Relaxed structures: Fm-3m CaF2(111) on P-3m1 Mg3Sb2(0001)

4 cells of CaF2(111) on 3 of Mg3Sb2(0001), with [1-10] along [1-100]; the film is strained by +2.9% and +2.9% in the plane and −2.8% along its normal. The learned potential PET-MAD placed the film on the substrate, for up to three pairs of terminations. DFT then relaxed up to 6 Å on each side of the interface, with the rest of the substrate held and the rest of the film rigid, and the same atoms of each slab alone.

The interface (24 Ca, 48 F, 36 Mg and 24 Sb atoms), relaxed in r2SCAN+rVV10:
132
Lattice="0 7.8965 0 -6.8386 -3.9483 0 0 0 60.48" pbc="T T F"
Mg -4.561 -2.626 7.5
Mg -2.282 1.322 7.5
Mg -0.002 5.27 7.5
Sb -2.281 -1.31 8.212
Sb -4.561 2.638 8.212
Sb -0.002 2.638 8.212
Mg -4.551 0.003 9.948
Mg -6.831 3.952 9.948
Mg -2.272 3.952 9.948
Sb -6.838 1.315 11.537
Sb -2.279 1.315 11.537
Sb -4.558 5.263 11.537
Mg -2.28 -1.316 12.542
Mg -4.559 2.632 12.542
Mg 0 2.632 12.542
Mg -4.559 -2.632 14.46
Mg -2.28 1.316 14.46
Mg 0 5.264 14.46
Sb -2.28 -1.316 15.465
Sb -4.559 2.632 15.465
Sb 0 2.632 15.465
Mg -4.559 0 17.103
Mg 0 0 17.103
Mg -2.28 3.948 17.103
Sb -4.559 -2.632 18.74
Sb -2.28 1.316 18.74
Sb 0 5.264 18.74
Mg -2.28 -1.316 19.745
Mg -4.559 2.632 19.745
Mg 0 2.632 19.745
Mg -4.559 -2.632 21.663
Mg -2.28 1.316 21.663
Mg 0 5.264 21.663
Sb -2.28 -1.316 22.668
Sb -4.559 2.632 22.668
Sb 0 2.632 22.668
Mg -4.559 0 24.306
Mg 0 0 24.306
Mg -2.28 3.948 24.306
Sb -4.559 -2.632 25.943
Sb -2.28 1.316 25.943
Sb 0 5.264 25.943
Mg -2.28 -1.316 26.949
Mg -4.559 2.632 26.949
Mg 0 2.632 26.949
Mg -4.559 -2.632 28.866
Mg -2.28 1.316 28.866
Mg 0 5.264 28.866
Sb -6.836 -1.317 29.849
Sb -2.297 -1.317 29.895
Sb -4.541 2.637 29.88
Mg -2.225 3.889 31.296
Mg -4.613 0.007 31.617
Mg -0.078 0.098 31.625
Sb -6.785 1.457 33.087
Sb -4.923 -2.586 33.361
Sb -2.289 1.173 33.414
Mg -2.425 6.3 33.827
Mg -0.253 2.91 34.034
Mg -4.477 2.679 34.053
F -2.601 5.807 35.694
F -4.209 2.431 36.005
F -0.307 3.469 35.995
Ca -6.128 1.536 36.745
F -0.106 7.58 36.712
Ca -5.995 -2.267 36.9
Ca -2.36 -0.246 36.92
Ca -2.504 3.76 36.897
F -4.7 -0.288 37.424
F -1.554 1.783 37.606
F -4.385 4.448 37.779
F -1.311 5.485 37.783
F -5.76 1.804 39.021
F -6.055 -2.081 39.2
F -2.488 -0.24 39.191
F -2.46 3.668 39.329
Ca -4.773 -0.197 39.904
Ca -4.751 3.765 39.925
Ca -1.387 1.757 39.96
Ca -1.353 5.695 39.989
F -3.655 1.731 40.695
F -0.16 3.824 40.694
F -3.659 5.734 40.671
F -0.191 7.66 40.664
F -4.769 -0.198 42.258
F -1.35 1.776 42.258
F -4.769 3.75 42.258
F -1.35 5.724 42.258
Ca -3.63 1.776 42.991
Ca -0.21 3.75 42.991
Ca -3.63 5.724 42.991
Ca -0.21 7.698 42.991
F -5.909 -2.172 43.724
F -2.49 -0.198 43.724
F -5.909 1.776 43.724
F -2.49 3.75 43.724
F -3.63 1.776 45.305
F -0.21 3.75 45.305
F -3.63 5.724 45.305
F -0.21 7.698 45.305
Ca -5.909 -2.172 46.038
Ca -2.49 -0.198 46.038
Ca -5.909 1.776 46.038
Ca -2.49 3.75 46.038
F -4.769 -0.198 46.771
F -1.35 1.776 46.771
F -4.769 3.75 46.771
F -1.35 5.724 46.771
F -5.908 -2.173 48.353
F -2.489 -0.199 48.353
F -5.908 1.775 48.353
F -2.489 3.749 48.353
Ca -4.772 -0.198 49.089
Ca -1.353 1.776 49.089
Ca -4.772 3.75 49.089
Ca -1.352 5.724 49.089
F -3.627 1.776 49.829
F -0.208 3.75 49.829
F -3.627 5.724 49.829
F -0.208 7.698 49.829
F -4.765 -0.198 51.379
F -1.345 1.776 51.379
F -4.765 3.75 51.379
F -1.345 5.724 51.379
Ca -3.626 1.774 52.127
Ca -0.207 3.749 52.127
Ca -3.626 5.723 52.127
Ca -0.207 7.697 52.127
F -5.903 -2.17 52.883
F -2.484 -0.196 52.883
F -5.903 1.778 52.883
F -2.484 3.752 52.883

The strained slab of Fm-3m CaF2(111) alone (24 Ca and 48 F atoms), relaxed in r2SCAN+rVV10:
72
Lattice="0 7.8965 0 -6.8386 -3.9483 0 0 0 30.24" pbc="T T F"
F -3.628 5.746 6.749
F -3.629 1.794 6.753
F -0.207 3.772 6.751
F -0.206 7.717 6.752
Ca -5.911 -2.149 7.508
Ca -2.489 -0.182 7.507
Ca -5.905 1.797 7.507
Ca -2.49 3.771 7.509
F -4.766 -0.18 8.256
F -1.346 1.797 8.255
F -4.763 3.771 8.255
F -1.349 5.744 8.256
F -5.909 -2.151 9.807
F -2.489 -0.176 9.806
F -5.907 1.799 9.804
F -2.489 3.771 9.808
Ca -4.769 -0.175 10.546
Ca -1.35 1.799 10.545
Ca -4.769 3.774 10.546
Ca -1.349 5.747 10.546
F -3.629 1.799 11.283
F -0.209 3.773 11.283
F -3.628 5.747 11.282
F -0.209 7.72 11.283
F -4.77 -0.174 12.866
F -1.35 1.8 12.866
F -4.77 3.774 12.866
F -1.35 5.748 12.866
Ca -3.63 1.8 13.598
Ca -0.211 3.774 13.598
Ca -3.63 5.748 13.598
Ca -0.211 7.722 13.598
F -5.909 -2.149 14.332
F -2.49 -0.175 14.332
F -5.909 1.8 14.332
F -2.49 3.774 14.332
F -3.63 1.8 15.912
F -0.211 3.774 15.912
F -3.63 5.748 15.912
F -0.211 7.722 15.912
Ca -5.91 -2.149 16.645
Ca -2.49 -0.175 16.645
Ca -5.91 1.8 16.645
Ca -2.49 3.774 16.645
F -4.769 -0.175 17.379
F -1.35 1.8 17.379
F -4.769 3.774 17.379
F -1.35 5.748 17.379
F -5.908 -2.149 18.961
F -2.489 -0.175 18.961
F -5.908 1.799 18.961
F -2.489 3.773 18.961
Ca -4.772 -0.175 19.697
Ca -1.353 1.799 19.697
Ca -4.772 3.774 19.697
Ca -1.353 5.748 19.697
F -3.627 1.8 20.437
F -0.208 3.774 20.437
F -3.627 5.748 20.437
F -0.208 7.722 20.437
F -4.765 -0.174 21.987
F -1.346 1.8 21.987
F -4.765 3.774 21.987
F -1.346 5.748 21.987
Ca -3.626 1.798 22.735
Ca -0.207 3.772 22.735
Ca -3.626 5.747 22.735
Ca -0.207 7.721 22.735
F -5.903 -2.146 23.491
F -2.484 -0.172 23.491
F -5.903 1.802 23.491
F -2.484 3.776 23.491
